Relaxed structures: Pm-3m MgAg(100) on Pnma Ca2SiO4(100)

6 cells of MgAg(100) on 2 of Ca2SiO4(100), with [010] along [010]; the film is strained by +2.9% and +2.6% in the plane and −3.4% along its normal. The learned potential PET-MAD placed the film on the substrate, for up to three pairs of terminations. DFT then relaxed up to 6 Å on each side of the interface, with the rest of the substrate held and the rest of the film rigid, and the same atoms of each slab alone.

The interface (24 Ag, 32 Ca, 24 Mg, 64 O and 16 Si atoms), relaxed in r2SCAN+rVV10:
160
Lattice="0 6.7451 0 -10.1446 0 0 0 0 48" pbc="T T F"
Ca -7.854 5.062 7.16
Ca -2.782 5.062 7.16
O -8.616 0.314 7.517
O -3.544 0.314 7.517
O -8.613 3.062 7.519
O -3.54 3.062 7.519
Si -8.037 1.687 8.216
Si -2.964 1.687 8.216
O -6.439 1.685 8.417
O -1.367 1.685 8.417
O -6.551 5.06 8.852
O -1.479 5.06 8.852
Ca -5.129 0.055 9.288
Ca -0.057 0.055 9.288
Ca -5.128 3.319 9.286
Ca -0.056 3.319 9.286
O -8.737 1.686 9.731
O -3.665 1.686 9.731
O -8.87 5.059 10.246
O -3.797 5.059 10.246
Si -7.254 5.059 10.374
Si -2.182 5.059 10.374
O -6.603 3.753 11.108
O -1.531 3.753 11.108
O -6.604 6.364 11.11
O -1.532 6.364 11.11
Ca -7.573 1.687 11.679
Ca -2.501 1.687 11.679
Ca -10.091 5.059 12.377
Ca -5.019 5.059 12.377
O -9.117 0.372 13.007
O -4.044 0.372 13.007
O -9.117 3 13.007
O -4.044 3 13.007
Si -9.779 1.686 13.746
Si -4.707 1.686 13.746
O -6.332 1.686 13.788
O -1.26 1.686 13.788
O -6.099 5.059 14.389
O -1.026 5.059 14.389
Ca -7.609 0 14.827
Ca -2.536 0 14.827
Ca -7.609 3.373 14.827
Ca -2.536 3.373 14.827
O -9.118 1.686 15.264
O -4.046 1.686 15.264
O -8.884 5.059 15.866
Si -5.438 5.059 15.908
O -3.812 5.059 15.866
Si -0.366 5.059 15.908
O -6.1 3.745 16.647
O -1.028 3.745 16.647
O -6.1 6.373 16.647
O -1.028 6.373 16.647
Ca -5.126 1.686 17.277
Ca -0.053 1.686 17.277
Ca -7.662 5.059 17.963
Ca -2.59 5.059 17.963
O -8.636 0.372 18.593
O -3.564 0.372 18.593
O -8.636 3 18.593
O -3.564 3 18.593
Si -7.974 1.686 19.332
Si -2.902 1.686 19.332
O -6.348 1.686 19.375
O -1.276 1.686 19.375
O -6.582 5.059 19.976
O -1.51 5.059 19.976
Ca -5.072 0 20.414
Ca 0 0 20.414
Ca -5.072 3.373 20.414
Ca 0 3.373 20.414
O -8.635 1.686 20.851
O -3.563 1.686 20.851
O -8.869 5.059 21.453
Si -7.243 5.059 21.495
O -3.796 5.059 21.453
Si -2.17 5.059 21.495
O -6.581 3.745 22.234
O -1.508 3.745 22.234
O -6.581 6.373 22.234
O -1.508 6.373 22.234
Ca -7.555 1.686 22.864
Ca -2.483 1.686 22.864
Ca -4.981 5.059 23.546
Ca -0.042 5.059 23.596
O -9.199 0.377 24.052
O -9.199 2.995 24.052
O -4.007 0.361 24.168
O -4.008 3.011 24.168
Si -9.81 1.686 24.819
Si -4.681 1.686 24.844
O -6.306 1.686 24.889
O -1.264 1.687 25.114
O -6.077 5.059 25.59
O -1.217 5.059 25.661
Ca -7.615 3.424 25.796
Ca -7.615 6.694 25.796
O -8.958 1.686 26.242
Ca -2.625 3.397 26.206
Ca -2.625 6.722 26.206
O -4.093 1.687 26.388
O -8.917 5.059 26.59
Si -0.306 5.059 27.046
Si -5.586 5.059 27.175
O -3.969 5.059 27.163
O -6.313 3.723 27.838
O -6.313 6.394 27.838
O -0.783 3.727 27.895
O -0.783 6.391 27.895
Ca -10.031 1.687 28.041
Ca -5.421 1.686 28.077
Mg -7.228 3.533 29.782
Mg -7.228 6.585 29.782
Mg -0.705 3.636 30.003
Mg -0.705 6.482 30.003
Mg -3.806 3.437 30.259
Mg -3.806 6.681 30.259
Ag -9.007 1.687 31.056
Ag -5.701 1.686 31.339
Ag -8.883 5.059 31.425
Ag -2.017 1.686 31.467
Ag -5.648 5.059 31.601
Ag -2.221 5.059 31.766
Mg -7.305 0.045 33.086
Mg -0.422 0.02 33.121
Mg -7.305 3.328 33.086
Mg -0.422 3.353 33.121
Mg -3.922 0.053 33.203
Mg -3.921 3.319 33.203
Ag -8.956 1.686 34.721
Ag -5.575 1.686 34.721
Ag -2.193 1.686 34.721
Ag -8.956 5.059 34.721
Ag -5.575 5.059 34.721
Ag -2.193 5.059 34.721
Mg -7.266 0 36.309
Mg -3.884 0 36.309
Mg -0.503 0 36.309
Mg -7.266 3.373 36.309
Mg -3.884 3.373 36.309
Mg -0.503 3.373 36.309
Ag -8.957 1.687 37.867
Ag -5.576 1.687 37.867
Ag -2.194 1.687 37.867
Ag -8.957 5.06 37.867
Ag -5.576 5.06 37.867
Ag -2.194 5.06 37.867
Mg -7.266 3.371 39.483
Mg -3.885 3.371 39.483
Mg -0.503 3.371 39.483
Mg -7.266 6.744 39.483
Mg -3.885 6.744 39.483
Mg -0.503 6.744 39.483
Ag -8.958 1.686 40.925
Ag -5.576 1.686 40.925
Ag -2.195 1.686 40.925
Ag -8.958 5.059 40.925
Ag -5.576 5.059 40.925
Ag -2.195 5.059 40.925

The strained slab of Pm-3m MgAg(100) alone (24 Ag and 24 Mg atoms), relaxed in r2SCAN+rVV10:
48
Lattice="0 6.7451 0 -10.1446 0 0 0 0 24" pbc="T T F"
Mg -7.299 0.001 6.531
Mg -3.918 0 6.527
Mg -0.529 -0.001 6.529
Mg -7.296 3.372 6.528
Mg -3.912 3.373 6.53
Mg -0.538 3.374 6.53
Ag -8.989 1.691 8.018
Ag -5.604 1.688 8.016
Ag -2.224 1.68 8.016
Ag -8.985 5.054 8.017
Ag -5.607 5.057 8.015
Ag -2.225 5.065 8.017
Mg -7.297 0 9.655
Mg -3.917 0 9.656
Mg -0.532 0 9.656
Mg -7.296 3.372 9.656
Mg -3.914 3.373 9.655
Mg -0.536 3.373 9.655
Ag -8.988 1.686 11.23
Ag -5.607 1.686 11.23
Ag -2.225 1.686 11.23
Ag -8.988 5.059 11.23
Ag -5.607 5.059 11.23
Ag -2.225 5.059 11.23
Mg -7.297 0 12.817
Mg -3.916 0 12.817
Mg -0.534 0 12.817
Mg -7.297 3.372 12.817
Mg -3.916 3.372 12.817
Mg -0.534 3.372 12.817
Ag -8.989 1.687 14.375
Ag -5.608 1.687 14.375
Ag -2.226 1.687 14.375
Ag -8.989 5.06 14.375
Ag -5.608 5.06 14.375
Ag -2.226 5.06 14.375
Mg -7.298 3.371 15.992
Mg -3.917 3.371 15.992
Mg -0.535 3.371 15.992
Mg -7.298 6.743 15.992
Mg -3.917 6.743 15.992
Mg -0.535 6.743 15.992
Ag -8.989 1.686 17.433
Ag -5.608 1.686 17.433
Ag -2.226 1.686 17.433
Ag -8.989 5.058 17.433
Ag -5.608 5.058 17.433
Ag -2.226 5.058 17.433

The interface (24 Ag, 32 Ca, 24 Mg, 64 O and 16 Si atoms), relaxed in r2SCAN+rVV10:
160
Lattice="0 6.7451 0 -10.1446 0 0 0 0 48" pbc="T T F"
Ca -7.854 5.062 7.08
Ca -2.782 5.062 7.08
O -8.616 0.314 7.437
O -3.544 0.314 7.437
O -8.613 3.062 7.439
O -3.54 3.062 7.439
Si -8.037 1.687 8.136
Si -2.964 1.687 8.136
O -6.439 1.685 8.337
O -1.367 1.685 8.337
O -6.551 5.06 8.772
O -1.479 5.06 8.772
Ca -5.129 0.055 9.208
Ca -0.057 0.055 9.208
Ca -5.128 3.319 9.206
Ca -0.056 3.319 9.206
O -8.737 1.686 9.651
O -3.665 1.686 9.651
O -8.87 5.059 10.166
O -3.797 5.059 10.166
Si -7.254 5.059 10.294
Si -2.182 5.059 10.294
O -6.603 3.753 11.027
O -1.531 3.753 11.027
O -6.604 6.364 11.029
O -1.532 6.364 11.029
Ca -7.573 1.687 11.598
Ca -2.501 1.687 11.598
Ca -10.091 5.059 12.296
Ca -5.019 5.059 12.296
O -9.117 0.372 12.926
O -4.044 0.372 12.926
O -9.117 3 12.926
O -4.044 3 12.926
Si -9.779 1.686 13.665
O -6.332 1.686 13.707
Si -4.707 1.686 13.665
O -1.26 1.686 13.707
O -6.099 5.059 14.309
O -1.026 5.059 14.309
Ca -7.609 0 14.746
Ca -2.536 0 14.746
Ca -7.609 3.373 14.746
Ca -2.536 3.373 14.746
O -9.118 1.686 15.184
O -4.046 1.686 15.184
O -8.884 5.059 15.786
Si -5.438 5.059 15.828
O -3.812 5.059 15.786
Si -0.366 5.059 15.828
O -6.1 3.745 16.567
O -1.028 3.745 16.567
O -6.1 6.373 16.567
O -1.028 6.373 16.567
Ca -5.126 1.686 17.197
Ca -0.053 1.686 17.197
Ca -7.662 5.059 17.883
Ca -2.59 5.059 17.883
O -8.636 0.372 18.513
O -3.564 0.372 18.513
O -8.636 3 18.513
O -3.564 3 18.513
Si -7.974 1.686 19.252
O -6.348 1.686 19.294
Si -2.902 1.686 19.252
O -1.276 1.686 19.294
O -6.582 5.059 19.896
O -1.51 5.059 19.896
Ca -5.072 0 20.333
Ca 0 0 20.333
Ca -5.072 3.373 20.333
Ca 0 3.373 20.333
O -8.635 1.686 20.771
O -3.563 1.686 20.771
O -8.869 5.059 21.372
Si -7.243 5.059 21.415
O -3.796 5.059 21.372
Si -2.17 5.059 21.415
O -6.581 3.745 22.154
O -1.508 3.745 22.154
O -6.581 6.373 22.154
O -1.508 6.373 22.154
Ca -7.555 1.686 22.784
Ca -2.483 1.686 22.784
Ca -10.139 5.059 23.481
Ca -5.006 5.059 23.465
O -9.164 0.378 24.019
O -9.164 2.995 24.019
O -4.036 0.372 24.086
O -4.036 3.002 24.086
Si -9.801 1.687 24.767
Si -4.701 1.687 24.796
O -6.323 1.687 24.863
O -1.269 1.687 24.95
O -6.131 5.06 25.452
O -1.156 5.06 25.478
Ca -7.634 3.42 25.8
Ca -7.635 6.7 25.801
Ca -2.603 3.408 25.985
Ca -2.603 6.711 25.985
O -9.032 1.687 26.245
O -4.057 1.687 26.332
O -8.925 5.059 26.661
O -3.912 5.06 26.911
Si -0.36 5.06 26.933
Si -5.522 5.06 26.999
O -6.173 3.701 27.674
O -0.909 3.695 27.684
O -6.172 6.42 27.673
O -0.909 6.426 27.685
Ca -0.003 1.688 28.05
Ca -5.355 1.688 28.066
Ag -7.429 3.51 29.852
Ag -7.429 6.615 29.852
Ag -1.144 3.634 30.047
Ag -1.144 6.49 30.047
Ag -4.15 3.605 30.211
Ag -4.15 6.521 30.213
Mg -9.234 1.69 31.313
Mg -9.24 5.063 31.429
Mg -5.928 1.69 31.501
Mg -2.546 1.69 31.492
Mg -5.995 5.063 31.683
Mg -2.537 5.062 31.856
Ag -0.748 0.07 33.097
Ag -0.747 3.311 33.097
Ag -7.667 0.05 33.171
Ag -4.278 0.059 33.237
Ag -7.667 3.331 33.171
Ag -4.278 3.322 33.237
Mg -9.316 1.69 34.773
Mg -5.934 1.69 34.773
Mg -2.553 1.69 34.773
Mg -9.316 5.063 34.773
Mg -5.934 5.063 34.773
Mg -2.553 5.063 34.773
Ag -7.625 0.004 36.36
Ag -4.243 0.004 36.36
Ag -0.862 0.004 36.36
Ag -7.625 3.377 36.36
Ag -4.243 3.377 36.36
Ag -0.862 3.377 36.36
Mg -9.314 1.69 37.898
Mg -5.933 1.69 37.898
Mg -2.551 1.69 37.898
Mg -9.314 5.063 37.898
Mg -5.933 5.063 37.898
Mg -2.551 5.063 37.898
Ag -7.624 0.004 39.523
Ag -4.242 0.004 39.523
Ag -0.861 0.004 39.523
Ag -7.624 3.376 39.523
Ag -4.242 3.376 39.523
Ag -0.861 3.376 39.523
Mg -9.315 1.69 41.006
Mg -5.934 1.69 41.006
Mg -2.552 1.69 41.006
Mg -9.315 5.062 41.006
Mg -5.934 5.062 41.006
Mg -2.552 5.062 41.006

The strained slab of Pm-3m MgAg(100) alone (24 Ag and 24 Mg atoms), relaxed in r2SCAN+rVV10:
48
Lattice="0 6.7451 0 -10.1446 0 0 0 0 24" pbc="T T F"
Ag -7.631 0.006 6.539
Ag -4.25 0.006 6.539
Ag -0.868 0.006 6.539
Ag -7.631 3.378 6.539
Ag -4.25 3.378 6.539
Ag -0.868 3.378 6.539
Mg -9.322 1.692 7.979
Mg -5.94 1.692 7.979
Mg -2.559 1.692 7.979
Mg -9.322 5.064 7.979
Mg -5.94 5.064 7.979
Mg -2.559 5.064 7.979
Ag -7.632 0.005 9.623
Ag -4.25 0.005 9.623
Ag -0.868 0.005 9.623
Ag -7.632 3.378 9.623
Ag -4.25 3.378 9.623
Ag -0.868 3.378 9.623
Mg -9.322 1.692 11.191
Mg -5.941 1.692 11.191
Mg -2.559 1.692 11.191
Mg -9.322 5.064 11.191
Mg -5.941 5.064 11.191
Mg -2.559 5.064 11.191
Ag -7.631 0.005 12.778
Ag -4.25 0.005 12.778
Ag -0.868 0.005 12.778
Ag -7.631 3.378 12.778
Ag -4.25 3.378 12.778
Ag -0.868 3.378 12.778
Mg -9.321 1.692 14.316
Mg -5.939 1.692 14.316
Mg -2.558 1.692 14.316
Mg -9.321 5.064 14.316
Mg -5.939 5.064 14.316
Mg -2.558 5.064 14.316
Ag -7.63 0.005 15.941
Ag -4.249 0.005 15.941
Ag -0.867 0.005 15.941
Ag -7.63 3.378 15.941
Ag -4.249 3.378 15.941
Ag -0.867 3.378 15.941
Mg -9.322 1.691 17.424
Mg -5.94 1.691 17.424
Mg -2.559 1.691 17.424
Mg -9.322 5.064 17.424
Mg -5.94 5.064 17.424
Mg -2.559 5.064 17.424
